Relaxed point defects in Zn2Mo3O8 (P63mc)

Each is one defect in a periodic cell, named by the atoms that it adds and removes. Nearby atoms may have rearranged, and its site needn't be the most stable one. Unless it was free, the lattice is the bulk crystal's, which may come from another functional.

N in place of one O atom (Mo18NO47Zn12, atomic moments summing to 0.9 μB), loosely relaxed in r2SCAN:
78
Lattice="0 0 9.9285 8.6424 4.9897 0 0 9.9794 0" pbc="T T T"
Zn 5.762 3.335 0.002
Zn 2.881 8.327 0.001
O 0.006 0.018 0.555
O 2.883 5.001 0.554
O 5.769 9.989 0.557
O 4.221 2.446 0.832
O 0.001 5.118 0.837
O 5.766 5.117 0.828
O 1.342 7.438 0.831
O 4.425 7.442 0.834
O 2.886 10.109 0.832
O 7.31 12.422 0.819
O 1.538 2.453 0.85
O 7.107 7.44 0.851
Mo 1.261 0.74 1.971
Mo 2.883 3.552 1.971
Mo 1.627 5.727 1.969
Mo 4.14 5.728 1.967
Mo 7.394 5.729 1.972
Mo 0.006 8.542 1.968
Mo 5.767 8.541 1.975
Mo 4.51 10.714 1.974
Mo 7.026 10.715 1.972
O 2.886 1.676 3.026
O 0.004 6.667 3.025
O 5.763 6.662 3.02
O 0.003 1.668 3.144
O 1.45 4.175 3.137
O 4.324 4.172 3.133
O 7.207 4.167 3.128
O 2.886 6.663 3.133
O 1.444 9.159 3.133
O 4.329 9.163 3.146
O 7.204 9.163 3.143
O 5.766 11.655 3.133
Zn 0.019 3.344 4.275
Zn 5.771 3.342 4.281
Zn 2.874 8.322 4.29
Zn 5.723 6.64 4.947
Zn 2.861 1.671 4.96
Zn 8.639 11.643 4.969
O 0.011 0.008 5.516
O 2.889 5.012 5.519
O 5.829 10.021 5.555
O 1.325 2.558 5.779
O 0.004 4.867 5.781
O 5.753 4.875 5.788
O 7.272 7.541 5.776
O 1.543 7.561 5.791
O 4.227 7.567 5.809
O 2.899 9.877 5.808
O 4.417 12.527 5.804
O 7.094 12.547 5.789
Mo 1.605 4.26 6.949
Mo 4.131 4.297 6.942
Mo 7.393 4.271 6.926
Mo 2.88 6.448 6.936
Mo 1.242 9.266 6.939
Mo 4.491 9.272 6.948
Mo 5.716 11.47 6.927
Mo 8.635 6.463 6.951
Mo 7.083 9.153 6.961
O 5.757 3.328 7.986
O 2.884 8.336 7.989
N 8.635 8.359 7.97
O 7.193 10.836 8.006
O 1.442 0.84 8.1
O 2.883 3.325 8.092
O 1.432 5.841 8.093
O 4.31 5.833 8.115
O 7.184 5.831 8.09
O 5.758 8.297 8.092
O 4.322 10.819 8.117
O 8.639 13.32 8.107
Zn 8.63 11.632 9.244
Zn 2.858 1.686 9.263
Zn 5.765 6.651 9.272
Zn 0.001 3.334 9.878

N in place of one O atom (Mo48NO127Zn32, charge -1), loosely relaxed in r2SCAN:
208
Lattice="-8.6424 -4.9897 -9.9285 -8.6424 -4.9897 9.9285 -5.7616 9.9794 -9.9285" pbc="T T T"
Mo -14.406 3.548 -17.864
O -12.932 4.139 -16.725
Zn -11.519 3.323 -15.575
Zn -14.401 1.658 -14.9
Zn -11.518 6.651 -14.901
O -11.521 -0.003 -14.332
O -15.941 2.551 -14.057
O -12.863 2.551 -14.057
O -11.519 4.875 -14.058
Mo -12.778 -0.728 -12.918
Mo -10.265 -0.729 -12.917
Mo -17.283 1.453 -12.919
Mo -11.522 1.451 -12.922
Mo -13.144 4.265 -12.923
Mo -9.897 4.266 -12.921
O -11.521 3.327 -11.872
O -11.522 -1.666 -11.757
O -18.728 0.837 -11.759
O -15.845 0.832 -11.755
O -12.96 0.831 -11.757
O -10.082 0.831 -11.758
O -14.401 3.33 -11.757
O -8.641 3.327 -11.758
O -10.079 5.82 -11.755
Zn -11.501 -3.335 -10.577
Zn -14.401 1.667 -10.6
Zn -8.641 1.66 -10.597
Zn -14.408 -1.662 -9.928
Zn -8.641 -1.685 -9.921
Zn -17.277 3.327 -9.93
Zn -11.519 3.325 -9.93
O -17.277 0 -9.372
O -11.526 0.006 -9.371
O -8.648 4.983 -9.37
N -8.644 -4.99 -9.325
O -15.949 -2.554 -9.099
O -12.88 -2.543 -9.089
O -10.206 -2.527 -9.1
O -20.133 0.124 -9.1
O -14.402 0.122 -9.103
O -8.643 0.113 -9.094
O -15.737 2.44 -9.098
O -13.063 2.443 -9.1
O -9.983 2.434 -9.101
O -7.306 2.434 -9.099
O -11.527 5.105 -9.099
O -7.115 7.393 -9.098
Mo -13.152 -4.259 -7.957
Mo -11.53 -1.45 -7.958
Mo -17.286 -1.447 -7.957
Mo -18.539 0.731 -7.959
Mo -16.022 0.724 -7.957
Mo -12.779 0.733 -7.957
Mo -10.269 0.723 -7.957
Mo -7.015 0.724 -7.957
Mo -14.403 3.54 -7.957
Mo -8.649 3.533 -7.957
Mo -9.898 5.712 -7.957
Mo -7.385 5.709 -7.958
Mo -9.891 -4.269 -7.935
Mo -7.396 -4.269 -7.935
O -17.291 -3.325 -6.905
O -11.572 -3.299 -6.9
O -14.403 1.668 -6.905
O -8.643 1.658 -6.904
O -5.763 6.596 -6.9
O -12.979 -5.816 -6.786
O -10.118 -5.84 -6.796
O -20.166 -3.342 -6.787
O -14.422 -3.328 -6.792
O -8.643 -3.289 -6.796
O -18.713 -0.825 -6.788
O -15.843 -0.831 -6.794
O -12.972 -0.817 -6.793
O -10.095 -0.823 -6.786
O -7.191 -0.824 -6.787
O -17.271 1.665 -6.795
O -11.524 1.667 -6.794
O -5.76 1.665 -6.793
O -7.212 4.145 -6.792
O -12.965 4.161 -6.794
O -10.088 4.154 -6.794
O -8.647 6.637 -6.786
Zn -11.529 -6.656 -5.645
Zn -14.403 -1.665 -5.641
Zn -8.643 -1.658 -5.643
Zn -11.525 3.326 -5.636
Zn -5.764 3.33 -5.64
Zn -17.282 -3.33 -4.966
Zn -11.522 -3.328 -4.972
Zn -14.403 1.66 -4.966
Zn -8.641 1.661 -4.965
Zn -11.52 6.65 -4.967
O -14.403 -4.99 -4.404
O -8.639 -4.989 -4.407
O -17.281 0.003 -4.404
O -11.524 0.002 -4.403
O -5.757 0.001 -4.402
O -14.402 4.989 -4.41
O -8.643 4.989 -4.403
O -12.86 -7.425 -4.135
O -17.283 -5.105 -4.129
O -11.521 -5.104 -4.129
O -18.825 -2.436 -4.133
O -15.743 -2.437 -4.131
O -13.064 -2.436 -4.128
O -9.984 -2.437 -4.128
O -7.297 -2.436 -4.128
O -4.219 -2.436 -4.124
O -14.403 -0.118 -4.132
O -8.64 -0.118 -4.132
O -15.946 2.552 -4.136
O -12.86 2.551 -4.135
O -10.181 2.553 -4.128
O -7.101 2.553 -4.129
O -4.422 2.553 -4.132
O -11.519 4.872 -4.136
O -5.761 4.871 -4.126
Mo -15.659 -5.719 -2.99
Mo -13.145 -5.716 -2.991
Mo -9.897 -5.715 -2.996
Mo -14.402 -3.538 -2.992
Mo -8.639 -3.537 -2.995
Mo -16.026 -0.725 -2.99
Mo -12.78 -0.724 -2.99
Mo -10.266 -0.725 -2.992
Mo -7.015 -0.725 -2.991
Mo -4.5 -0.724 -2.987
Mo -17.281 1.454 -2.989
Mo -11.525 1.454 -2.988
Mo -5.758 1.453 -2.989
Mo -13.147 4.265 -2.993
Mo -9.901 4.266 -2.987
Mo -7.386 4.265 -2.99
O -17.283 -6.655 -1.942
O -11.519 -6.651 -1.943
O -14.403 -1.665 -1.942
O -8.64 -1.662 -1.943
O -2.877 -1.661 -1.939
O -11.525 3.329 -1.939
O -5.762 3.328 -1.941
O -14.401 -6.656 -1.831
O -15.842 -4.16 -1.829
O -12.963 -4.159 -1.828
O -10.078 -4.159 -1.83
O -7.2 -4.158 -1.829
O -11.522 -1.66 -1.827
O -5.759 -1.659 -1.825
O -15.84 0.832 -1.829
O -12.967 0.834 -1.83
O -10.083 0.832 -1.828
O -7.201 0.833 -1.829
O -4.317 0.836 -1.828
O -1.436 0.831 -1.838
O -14.403 3.33 -1.836
O -8.642 3.33 -1.826
Zn -11.519 -3.325 -0.672
Zn -5.756 -3.323 -0.669
Zn -8.647 1.668 -0.666
Zn -14.423 -8.322 -0.649
Zn -14.407 1.683 -0.65
Zn -14.402 -1.673 -0.001
Zn -8.639 -1.664 -0.001
Zn -2.863 -1.652 0.01
Zn -11.547 3.337 0.013
O -14.401 -4.983 0.557
O -8.642 -4.989 0.557
O -11.521 -0.006 0.557
O -5.77 -0.001 0.558
O -15.72 -7.517 0.828
O -13.046 -7.532 0.836
O -11.517 -4.871 0.83
O -12.855 -2.555 0.825
O -10.177 -2.556 0.828
O -7.102 -2.556 0.831
O -4.422 -2.553 0.835
O -14.406 0.094 0.839
O -8.646 0.115 0.826
O -2.916 0.124 0.829
O -13.058 2.402 0.828
O -9.986 2.438 0.836
Mo -14.398 -6.441 1.97
Mo -13.146 -4.258 1.972
Mo -9.898 -4.264 1.97
Mo -7.385 -4.264 1.97
Mo -11.517 -1.455 1.972
Mo -5.764 -1.448 1.973
Mo -12.784 0.719 1.97
Mo -10.271 0.725 1.97
Mo -7.027 0.723 1.971
O -14.357 -8.289 3.027
O -11.518 -3.328 3.023
O -5.763 -3.327 3.023
O -12.956 -5.809 3.134
O -10.079 -5.819 3.136
O -8.642 -3.329 3.135
O -12.956 -0.846 3.135
O -10.08 -0.833 3.134
O -7.208 -0.833 3.135
Zn -11.528 -6.654 4.288
Zn -8.645 -1.663 4.292
Zn -11.523 -3.33 4.962
O -11.524 -5.108 5.793
O -9.982 -2.435 5.792
O -7.3 -2.434 5.791
Mo -9.898 -5.716 6.934
Mo -8.64 -3.539 6.933
O -7.202 -4.159 8.091

V in place of one Mo atom (Mo17O48VZn12, charge +1, atomic moments summing to 1.9 μB), loosely relaxed in r2SCAN:
78
Lattice="0 0 9.9285 8.6424 4.9897 0 0 9.9794 0" pbc="T T T"
Zn 5.756 3.33 0.026
Zn 2.874 8.32 0.022
O 2.881 4.986 0.549
O 0.003 9.98 0.553
O 5.755 9.982 0.55
O 1.538 2.439 0.829
O 5.759 5.111 0.823
O 1.334 7.425 0.822
O 4.429 7.429 0.813
O 7.089 7.429 0.807
O 2.883 10.1 0.836
O 8.635 10.104 0.807
O 4.217 12.412 0.835
O 7.305 12.407 0.813
Mo 1.257 0.728 1.97
Mo 2.879 3.541 1.971
Mo 1.622 5.714 1.962
Mo 4.139 5.713 1.962
Mo 7.383 5.718 1.963
Mo 0.002 8.526 1.965
Mo 5.759 8.531 1.969
Mo 4.506 10.703 1.977
Mo 7.015 10.704 1.968
O 5.76 6.656 3.018
O 2.883 11.642 3.032
O 8.639 11.639 3.019
O 1.439 4.164 3.13
O 4.316 4.161 3.135
O 7.203 4.161 3.123
O 2.879 6.651 3.123
O 8.636 6.651 3.128
O 4.327 9.148 3.147
O 7.205 9.145 3.128
O 1.434 9.151 3.135
O 5.764 11.637 3.145
Zn 0.01 3.321 4.272
Zn 5.77 3.342 4.269
Zn 2.869 8.298 4.268
Zn 2.875 1.667 4.96
Zn 5.761 6.658 4.955
Zn 8.637 11.638 4.957
O 2.887 4.988 5.529
O 0.004 9.974 5.527
O 5.816 9.951 5.646
O 1.347 2.547 5.797
O 0.013 4.861 5.803
O 5.754 4.87 5.791
O 7.32 7.532 5.802
O 1.541 7.55 5.788
O 4.215 7.553 5.795
O 2.92 9.86 5.832
O 4.442 12.501 5.83
O 7.089 12.533 5.793
Mo 0.006 1.446 6.941
Mo 1.629 4.257 6.938
Mo 4.143 4.28 6.948
Mo 7.378 4.266 6.929
Mo 2.876 6.445 6.932
V 7.195 9.144 6.867
Mo 1.242 9.238 6.947
Mo 4.473 9.249 6.95
Mo 5.752 11.464 6.956
O 0.003 3.322 7.975
O 2.906 8.333 7.989
O 5.74 8.353 7.966
O 7.156 10.811 7.967
O 5.761 13.277 7.992
O 2.888 3.329 8.099
O 1.432 5.824 8.086
O 4.319 5.836 8.097
O 7.196 5.825 8.09
O 1.442 10.8 8.099
O 4.298 10.824 8.09
O 8.627 13.297 8.095
Zn 5.766 6.676 9.246
Zn 8.626 11.627 9.246
Zn 2.866 1.672 9.276
Zn 8.64 8.317 9.927

V in place of one Mo atom (Mo17O48VZn12, charge -1, atomic moments summing to 1.9 μB), loosely relaxed in r2SCAN:
78
Lattice="0 0 9.9285 8.6424 4.9897 0 0 9.9794 0" pbc="T T T"
O 2.877 4.99 0.559
O 8.639 4.992 0.557
O 5.755 9.983 0.554
O 1.53 2.443 0.829
O 4.215 2.441 0.837
O 5.756 5.113 0.828
O 1.329 7.426 0.826
O 4.417 7.431 0.827
O 7.096 7.43 0.816
O 2.874 10.095 0.839
O 8.636 10.097 0.817
O 7.296 12.417 0.826
Mo 1.253 0.73 1.97
Mo 2.874 3.54 1.973
Mo 1.614 5.718 1.969
Mo 4.138 5.721 1.967
Mo 7.377 5.72 1.968
Mo 5.756 8.531 1.967
Mo 4.501 10.706 1.97
Mo 7.015 10.708 1.965
Mo 8.636 13.517 1.968
O 2.877 1.665 3.021
O 5.757 6.657 3.023
O 8.635 11.644 3.023
O 1.432 4.159 3.128
O 4.316 4.162 3.131
O 7.192 4.16 3.126
O 2.873 6.659 3.125
O 8.637 6.658 3.126
O 1.433 9.149 3.131
O 7.204 9.146 3.118
O 4.323 9.151 3.136
O 5.759 11.639 3.134
Zn 2.882 8.316 4.307
Zn 8.629 8.322 4.324
Zn 5.761 13.303 4.307
Zn 5.772 6.673 4.984
Zn 2.89 11.636 4.969
Zn 8.629 11.623 4.984
O 2.898 4.998 5.511
O 0.002 9.961 5.512
O 5.895 9.906 5.594
O 1.371 2.533 5.803
O 0.069 4.862 5.775
O 5.76 4.879 5.796
O 1.536 7.541 5.796
O 4.211 7.544 5.782
O 7.347 7.49 5.775
O 2.886 9.858 5.791
O 4.428 12.53 5.791
O 7.095 12.539 5.78
Mo 1.621 4.274 6.914
Mo 4.14 4.268 6.936
Mo 2.897 6.447 6.929
Mo 8.635 6.436 6.918
Mo 1.257 9.249 6.937
V 7.126 9.19 6.9
Mo 7.386 14.224 6.926
Mo 4.518 9.287 6.971
Mo 5.737 11.402 6.971
O 0.024 3.314 7.958
O 2.885 8.325 7.992
O 5.767 8.33 8.033
O 7.19 10.801 8.032
O 5.755 13.297 7.991
O 1.426 0.824 8.105
O 2.879 3.342 8.101
O 1.454 5.824 8.095
O 4.32 5.818 8.108
O 7.205 5.805 8.095
O 0.001 8.317 8.104
O 4.281 10.831 8.138
Zn 2.85 1.682 9.243
Zn 5.769 6.702 9.207
Zn 8.602 11.612 9.206
Zn 5.754 3.333 9.922
Zn 2.87 8.318 9.922
Zn 8.633 8.32 9.886

V in place of one Mo atom (Mo17O48VZn12, atomic moments summing to 2.8 μB), loosely relaxed in r2SCAN:
78
Lattice="0 0 9.9285 8.6424 4.9897 0 0 9.9794 0" pbc="T T T"
Zn 5.754 3.334 0.013
Zn 2.869 8.318 0.012
O 0.001 0 0.555
O 2.881 4.988 0.554
O 5.753 9.984 0.553
O 1.537 2.439 0.824
O 4.216 2.436 0.835
O 5.759 5.113 0.828
O 1.331 7.424 0.827
O 4.422 7.431 0.821
O 7.093 7.429 0.808
O 2.88 10.097 0.836
O 8.636 10.1 0.808
O 7.3 12.413 0.821
Mo 1.258 0.727 1.97
Mo 2.879 3.539 1.971
Mo 1.619 5.716 1.966
Mo 4.139 5.717 1.965
Mo 7.381 5.718 1.966
Mo 5.757 8.531 1.967
Mo 4.502 10.706 1.972
Mo 7.016 10.707 1.965
Mo 8.64 13.515 1.967
O 2.882 1.663 3.028
O 5.759 6.657 3.019
O 8.638 11.641 3.019
O 1.436 4.157 3.124
O 4.318 4.161 3.132
O 7.197 4.16 3.125
O 2.876 6.655 3.124
O 8.64 6.656 3.122
O 1.435 9.149 3.132
O 7.202 9.147 3.12
O 4.327 9.15 3.142
O 5.762 11.635 3.141
Zn 0 3.325 4.295
Zn 5.766 3.332 4.291
Zn 2.877 8.308 4.291
Zn 5.767 6.665 4.97
Zn 2.89 11.635 4.968
Zn 8.634 11.63 4.97
O 2.901 4.995 5.514
O 0.005 9.96 5.515
O 5.839 9.935 5.666
O 1.375 2.531 5.809
O 0.065 4.856 5.76
O 5.759 4.876 5.794
O 1.537 7.543 5.793
O 4.211 7.545 5.787
O 7.349 7.494 5.762
O 2.894 9.851 5.811
O 4.439 12.524 5.81
O 7.095 12.538 5.785
Mo 1.63 4.269 6.914
Mo 4.143 4.279 6.941
Mo 2.885 6.444 6.928
Mo 8.641 6.431 6.918
Mo 1.247 9.241 6.941
V 7.194 9.152 6.884
Mo 7.383 14.236 6.926
Mo 4.48 9.248 6.98
Mo 5.754 11.455 6.982
O 0.012 3.319 7.964
O 2.883 8.321 7.996
O 5.726 8.356 8.018
O 7.15 10.819 8.019
O 5.759 13.301 7.998
O 2.885 3.344 8.099
O 1.438 5.823 8.085
O 4.321 5.833 8.103
O 7.198 5.82 8.086
O 1.426 10.797 8.102
O 4.264 10.843 8.092
O 8.631 13.299 8.101
Zn 5.769 6.69 9.23
Zn 8.614 11.618 9.23
Zn 2.848 1.683 9.25
Zn 8.64 8.317 9.908

P in place of one O atom (Mo18O47PZn12, charge -1), loosely relaxed in r2SCAN:
78
Lattice="0 0 9.9285 8.6424 4.9897 0 0 9.9794 0" pbc="T T T"
Zn 0 3.288 0.016
Zn 5.794 3.345 0.015
Zn 2.847 8.336 0.015
P 0.001 9.978 0.248
O 2.88 4.988 0.565
O 5.76 9.979 0.566
O 1.601 2.486 0.826
O 0 5.06 0.846
O 5.687 5.132 0.824
O 1.351 7.346 0.823
O 4.381 7.449 0.848
O 7.038 7.476 0.823
O 2.954 10.12 0.829
O 7.287 12.339 0.826
O 4.257 12.436 0.842
Mo 1.287 0.742 1.984
Mo 2.906 3.545 1.984
Mo 1.618 5.688 1.985
Mo 4.119 5.734 1.982
Mo 7.354 5.732 1.984
Mo 5.734 8.535 1.984
Mo 4.524 10.722 1.985
Mo 7.026 10.68 1.982
Mo 8.641 13.481 1.984
O 2.951 1.704 3.046
O 0 6.571 3.045
O 5.692 6.693 3.045
O 7.175 4.143 3.107
O 8.641 6.682 3.105
O 1.465 9.131 3.105
O 1.458 4.134 3.157
O 4.331 4.185 3.155
O 2.852 6.647 3.156
O 7.183 9.125 3.155
O 4.311 9.174 3.159
O 5.79 11.637 3.157
Zn 5.766 3.329 4.275
Zn 2.873 8.318 4.275
Zn 8.639 8.309 4.275
Zn 2.892 1.669 4.96
Zn 0 6.639 4.961
Zn 5.749 6.659 4.96
O 0.001 0 5.465
O 2.881 4.99 5.53
O 5.762 9.979 5.531
O 1.35 2.561 5.786
O 4.428 2.556 5.81
O -0.001 4.867 5.812
O 5.748 4.878 5.786
O 1.544 7.529 5.786
O 4.215 7.545 5.813
O 7.292 7.553 5.786
O 2.893 9.867 5.785
O 7.099 12.518 5.786
Mo 0.001 1.445 6.889
Mo 1.623 4.258 6.939
Mo 4.14 4.268 6.944
Mo 7.389 4.266 6.886
Mo 2.876 6.442 6.943
Mo 7.016 9.249 6.945
Mo 1.251 9.257 6.89
Mo 4.499 9.256 6.94
Mo 5.766 11.432 6.944
O 0 3.308 7.986
O 5.776 3.335 7.985
O 2.865 8.324 7.986
O 1.408 0.813 8.097
O 2.884 3.32 8.1
O 1.433 5.819 8.101
O 4.324 5.827 8.103
O 7.233 5.803 8.094
O 5.757 8.311 8.101
O 4.318 10.817 8.1
O 7.209 10.811 8.103
O 8.641 13.342 8.095
Zn 2.884 1.667 9.28
Zn 0.002 6.65 9.279
Zn 5.762 6.654 9.276

P in place of one O atom (Mo18O47PZn12, charge +1), loosely relaxed in r2SCAN:
78
Lattice="0 0 9.9285 8.6424 4.9897 0 0 9.9794 0" pbc="T T T"
Zn 0.063 3.361 0.017
Zn 2.943 8.354 0.016
P 0.124 0.072 0.063
O 2.917 4.995 0.591
O 5.784 10.009 0.59
O 1.644 2.497 0.839
O 5.739 5.161 0.785
O 1.423 7.357 0.81
O 7.082 7.533 0.808
O 2.985 10.154 0.839
O 7.339 12.37 0.787
O 4.302 2.484 0.871
O 0.042 5.104 0.855
O 4.441 7.464 0.856
Mo 7.413 5.837 1.826
Mo 0.119 8.492 1.825
Mo 1.353 0.781 1.99
Mo 2.947 3.564 2.013
Mo 1.665 5.703 2.006
Mo 4.173 5.74 1.989
Mo 5.771 8.57 2.004
Mo 4.561 10.75 2.014
Mo 7.057 10.723 1.989
O 7.297 4.214 2.916
O 0.035 6.674 3.013
O 5.798 6.674 3.014
O 0.045 1.696 3.069
O 2.954 1.706 3.07
O 1.49 9.172 3.069
O 1.488 4.149 3.174
O 4.395 4.202 3.16
O 2.907 6.67 3.155
O 4.337 9.193 3.174
O 7.23 9.162 3.154
O 5.837 11.684 3.161
Zn 5.886 3.399 4.22
Zn 0.004 3.311 4.287
Zn 2.869 8.328 4.287
Zn 5.715 6.649 4.949
Zn 8.616 11.604 4.949
Zn 2.864 1.653 4.992
O 0.011 0.006 5.535
O 2.827 4.96 5.519
O 5.71 9.946 5.519
O 4.402 2.541 5.806
O 5.733 4.856 5.761
O 4.165 7.537 5.787
O 7.286 7.481 5.793
O 1.48 7.559 5.792
O 8.61 9.816 5.786
O 7.072 12.516 5.762
O 1.319 2.486 5.882
O 2.812 9.877 5.88
Mo 1.582 4.233 6.938
Mo 4.097 4.233 6.918
Mo 7.327 4.23 6.902
Mo 2.83 6.417 6.932
Mo 4.457 9.233 6.937
Mo 6.973 9.222 6.933
Mo 5.714 11.411 6.917
Mo 8.563 6.419 6.968
Mo 1.199 9.195 6.968
O 5.727 3.306 7.966
O 2.825 8.296 8.002
O 8.597 8.277 8.002
O 2.847 3.294 8.099
O 1.403 5.791 8.095
O 4.272 5.802 8.072
O 7.103 5.769 8.09
O 5.717 8.299 8.096
O 4.275 10.798 8.098
O 7.16 10.778 8.072
O 8.548 13.246 8.09
O 1.05 0.605 8.604
Zn 5.663 6.664 9.241
Zn 8.602 11.55 9.241
Zn 3.005 1.735 9.326
Zn 5.819 3.359 9.919

P in place of one O atom (Mo18O47PZn12, charge +3), loosely relaxed in r2SCAN:
78
Lattice="0 0 9.9285 8.6424 4.9897 0 0 9.9794 0" pbc="T T T"
Zn 0.076 3.369 0.012
Zn 2.956 8.295 -0.001
P 0.219 0.214 0.069
O 2.903 4.996 0.607
O 5.798 10.019 0.607
O 1.67 2.484 0.828
O 5.754 5.107 0.773
O 1.394 7.398 0.835
O 4.458 7.425 0.842
O 7.077 7.516 0.777
O 2.991 10.112 0.846
O 7.372 12.379 0.813
O 0.047 5.109 0.864
O 4.306 12.438 0.893
Mo 7.311 5.753 1.706
Mo 0.11 8.461 1.894
Mo 2.932 3.554 2.021
Mo 1.646 5.69 2.019
Mo 4.148 5.746 2.005
Mo 5.789 8.555 1.997
Mo 1.455 10.679 1.965
Mo 4.583 10.744 2.039
Mo 7.074 10.712 2.006
O 0.035 1.617 2.867
O 7.288 14.158 2.908
O 5.844 6.644 2.98
O 0.041 6.697 3.043
O 4.399 4.195 3.144
O 1.469 9.138 3.126
O 7.246 9.129 3.141
O 2.931 11.659 3.079
O 1.48 4.126 3.18
O 2.899 6.662 3.161
O 4.342 9.163 3.159
O 5.856 11.667 3.181
Zn 0.001 3.257 4.26
Zn 5.835 3.374 4.269
Zn 2.888 8.316 4.309
Zn 5.701 6.633 4.935
Zn 2.875 1.661 5.012
Zn 8.601 11.604 4.982
O 2.827 4.982 5.52
O 8.623 4.987 5.549
O 5.701 9.976 5.515
O 4.408 2.559 5.799
O 5.734 4.862 5.776
O 7.29 7.476 5.75
O 1.45 7.589 5.815
O 4.154 7.556 5.769
O 8.609 9.808 5.766
O 7.081 12.538 5.803
O 1.317 2.48 5.885
O 2.786 9.911 5.923
Mo 7.314 4.234 6.935
Mo 1.573 4.256 6.933
Mo 4.094 4.251 6.922
Mo 2.835 6.434 6.937
Mo 8.548 6.461 6.935
Mo 4.455 9.251 6.937
Mo 6.98 9.252 6.919
Mo 5.708 11.427 6.925
Mo 1.199 9.197 6.96
O 5.718 3.317 7.981
O 2.821 8.314 8.003
O 8.594 8.29 7.992
O 2.84 3.312 8.088
O 1.4 5.809 8.093
O 4.264 5.815 8.078
O 7.091 5.825 8.066
O 5.722 8.325 8.072
O 4.281 10.806 8.11
O 7.162 10.791 8.071
O 8.554 13.317 8.179
O 1.034 0.678 8.635
Zn 5.647 6.715 9.191
Zn 8.602 11.547 9.233
Zn 3.049 1.784 9.318
Zn 5.815 13.252 9.909

P in place of one O atom (Mo18O47PZn12, atomic moments summing to 0.9 μB), loosely relaxed in r2SCAN:
78
Lattice="0 0 9.9285 8.6424 4.9897 0 0 9.9794 0" pbc="T T T"
Zn 0.016 3.319 0.005
Zn 5.784 3.339 0.011
Zn 2.883 8.334 0.005
P 8.583 4.958 0.229
O 2.879 4.982 0.57
O 5.754 9.983 0.57
O 1.585 2.459 0.841
O 4.247 2.452 0.845
O 0.009 5.078 0.844
O 5.698 5.141 0.821
O 1.367 7.366 0.833
O 4.402 7.448 0.846
O 7.062 7.481 0.832
O 2.922 10.122 0.841
O 7.301 12.345 0.822
Mo 2.908 3.542 1.99
Mo 1.623 5.678 1.992
Mo 4.125 5.728 1.981
Mo 7.36 5.795 1.96
Mo 0.058 8.466 1.96
Mo 5.729 8.545 1.991
Mo 1.304 10.731 2.014
Mo 4.523 10.726 1.991
Mo 7.024 10.689 1.981
O 7.203 4.158 3.009
O 0.002 6.592 3.042
O 5.71 6.686 3.042
O 0.012 1.696 3.113
O 2.937 1.696 3.057
O 4.341 4.181 3.15
O 2.861 6.651 3.148
O 1.474 9.141 3.116
O 7.191 9.132 3.147
O 1.461 4.134 3.163
O 4.311 9.177 3.163
O 5.792 11.648 3.151
Zn 5.786 3.341 4.268
Zn 2.885 8.311 4.295
Zn 8.639 8.322 4.295
Zn 2.895 1.671 4.981
Zn 0.002 6.634 4.97
Zn 5.746 6.663 4.969
O 0.004 0.002 5.472
O 2.875 4.987 5.53
O 5.756 9.976 5.53
O 1.345 2.553 5.797
O 4.428 2.557 5.809
O 5.75 4.87 5.768
O 1.542 7.533 5.787
O 4.213 7.544 5.812
O 7.295 7.548 5.786
O 2.883 9.868 5.797
O 8.64 9.855 5.811
O 7.094 12.524 5.768
Mo 1.62 4.256 6.941
Mo 4.138 4.263 6.939
Mo 7.381 4.261 6.885
Mo 2.872 6.439 6.943
Mo 8.639 6.435 6.9
Mo 7.013 9.247 6.944
Mo 1.249 9.254 6.902
Mo 4.496 9.254 6.941
Mo 5.761 11.432 6.938
O 5.773 3.333 7.984
O 2.863 8.321 7.989
O 8.638 8.298 7.989
O 1.383 0.798 8.137
O 2.882 3.32 8.101
O 1.435 5.817 8.103
O 4.321 5.823 8.096
O 7.217 5.797 8.09
O 5.755 8.314 8.104
O 4.316 10.815 8.101
O 7.204 10.81 8.096
O 8.628 13.331 8.092
Zn 2.894 1.671 9.266
Zn 5.741 6.658 9.257
Zn 8.637 11.621 9.257

P in place of one O atom (Mo18O47PZn12, charge +2, atomic moments summing to 0.9 μB), loosely relaxed in r2SCAN:
78
Lattice="0 0 9.9285 8.6424 4.9897 0 0 9.9794 0" pbc="T T T"
Zn 0.073 3.363 0.014
Zn 2.954 8.334 0.012
P 0.194 0.15 0.089
O 2.911 4.992 0.601
O 5.795 10.015 0.603
O 1.664 2.495 0.83
O 5.742 5.134 0.78
O 1.418 7.373 0.822
O 4.449 7.446 0.849
O 7.079 7.533 0.789
O 2.999 10.14 0.848
O 7.361 12.372 0.793
O 0.048 5.105 0.857
O 4.31 12.453 0.886
Mo 7.351 5.797 1.753
Mo 0.124 8.478 1.848
Mo 2.942 3.557 2.021
Mo 1.654 5.694 2.012
Mo 4.159 5.746 1.997
Mo 5.781 8.562 2.002
Mo 1.415 10.723 1.979
Mo 7.076 10.72 1.999
Mo 4.579 10.751 2.033
O 7.3 14.175 2.899
O 0.036 1.654 2.957
O 0.044 6.687 3.026
O 5.818 6.658 2.994
O 7.241 9.144 3.147
O 1.481 9.156 3.099
O 2.954 11.671 3.077
O 1.483 4.132 3.178
O 4.4 4.201 3.153
O 2.901 6.665 3.158
O 4.342 9.181 3.169
O 5.856 11.678 3.173
Zn 5.87 3.393 4.238
Zn 0.002 3.267 4.269
Zn 2.878 8.321 4.294
Zn 5.699 6.64 4.936
Zn 2.872 1.659 5.001
Zn 8.6 11.602 4.96
O 2.824 4.973 5.517
O 8.631 4.99 5.543
O 5.7 9.962 5.515
O 4.405 2.553 5.803
O 5.73 4.86 5.768
O 7.283 7.472 5.77
O 1.455 7.575 5.807
O 4.15 7.55 5.773
O 8.606 9.807 5.773
O 7.073 12.527 5.783
O 1.317 2.476 5.889
O 2.791 9.902 5.916
Mo 1.575 4.246 6.934
Mo 4.09 4.244 6.92
Mo 7.311 4.229 6.921
Mo 2.831 6.425 6.936
Mo 8.549 6.442 6.947
Mo 4.454 9.242 6.94
Mo 6.972 9.239 6.924
Mo 5.707 11.417 6.921
Mo 1.196 9.192 6.959
O 5.717 3.311 7.977
O 2.818 8.307 8.005
O 8.592 8.282 7.996
O 2.84 3.304 8.093
O 1.399 5.8 8.093
O 4.266 5.811 8.075
O 7.091 5.798 8.075
O 5.718 8.308 8.081
O 4.278 10.801 8.108
O 7.16 10.783 8.07
O 8.546 13.275 8.127
O 1.029 0.628 8.63
Zn 5.656 6.688 9.226
Zn 8.601 11.546 9.237
Zn 3.042 1.77 9.328
Zn 5.819 13.292 9.92
